Relaxed structures from a DFT study of gaseous Cr(acac)2; name: bis(acetylacetonato)chromium

They can include metastable forms and fragments. An ion may have rearranged or come apart. Learned potentials proposed many of the starting structures.

The neutral form of Cr(acac)2 (10 C, 1 Cr, 14 H and 4 O atoms, quintet), relaxed in ωB97X-D3(BJ):
29
pbc="F F F"
Cr 0 0 0
C 1.899 -1.237 -3.646
C 0.838 -1.161 -2.574
O 1.105 -0.388 -1.6
C -0.34 -1.919 -2.705
C -1.384 -1.914 -1.761
C -2.608 -2.765 -1.996
O -1.393 -1.233 -0.687
H 2.072 -0.227 -4.049
H 1.627 -1.917 -4.464
H 2.844 -1.57 -3.189
H -0.451 -2.547 -3.589
H -2.726 -3.461 -1.15
H -3.497 -2.116 -2.007
H -2.555 -3.333 -2.934
C 2.608 2.765 1.996
C 1.383 1.914 1.761
O 1.392 1.233 0.686
C 0.34 1.919 2.705
C -0.839 1.161 2.574
C -1.899 1.237 3.646
O -1.105 0.388 1.599
H 2.725 3.462 1.151
H 2.556 3.331 2.935
H 3.497 2.116 2.005
H 0.451 2.546 3.589
H -2.844 1.569 3.19
H -2.071 0.226 4.049
H -1.626 1.916 4.464

The cation of Cr(acac)2 (10 C, 1 Cr, 14 H and 4 O atoms, charge +1, quartet), relaxed in ωB97X-D3(BJ):
29
pbc="F F F"
Cr 0.056 0.045 -0.038
C 1.912 -2.696 -2.597
C 0.81 -1.826 -2.083
O 1.099 -1.139 -1.023
C -0.439 -1.765 -2.709
C -1.481 -0.953 -2.248
C -2.805 -0.898 -2.94
O -1.376 -0.199 -1.2
H 2.79 -2.069 -2.817
H 1.617 -3.25 -3.496
H 2.208 -3.402 -1.805
H -0.606 -2.372 -3.598
H -3.593 -1.192 -2.229
H -3.009 0.142 -3.239
H -2.839 -1.55 -3.821
C 1.284 3.761 1.444
C 0.762 2.362 1.509
O 0.65 1.761 0.365
C 0.423 1.752 2.72
C -0.063 0.442 2.803
C -0.417 -0.189 4.111
O -0.24 -0.311 1.763
H 0.622 4.361 0.801
H 1.355 4.223 2.436
H 2.277 3.75 0.967
H 0.543 2.321 3.641
H -1.474 -0.497 4.085
H 0.184 -1.102 4.242
H -0.25 0.489 4.956

The anion of Cr(acac)2 (10 C, 1 Cr, 14 H and 4 O atoms, charge -1, quartet), relaxed in ωB97X-D3(BJ):
29
pbc="F F F"
Cr -0.014 -0.042 -0.075
C 1.917 -1.234 -3.659
C 0.843 -1.165 -2.601
O 1.127 -0.355 -1.584
C -0.344 -1.907 -2.705
C -1.403 -1.92 -1.784
C -2.634 -2.764 -2.002
O -1.418 -1.207 -0.66
H 2.111 -0.232 -4.09
H 1.642 -1.917 -4.48
H 2.876 -1.579 -3.226
H -0.455 -2.54 -3.594
H -2.775 -3.48 -1.169
H -3.545 -2.135 -2.031
H -2.579 -3.336 -2.943
C 2.621 2.76 2.021
C 1.389 1.908 1.766
O 1.4 1.243 0.697
C 0.346 1.917 2.719
C -0.84 1.161 2.576
C -1.898 1.245 3.663
O -1.114 0.403 1.609
H 2.744 3.465 1.184
H 2.566 3.319 2.966
H 3.509 2.108 2.031
H 0.46 2.539 3.609
H -2.843 1.588 3.214
H -2.076 0.235 4.065
H -1.615 1.92 4.484
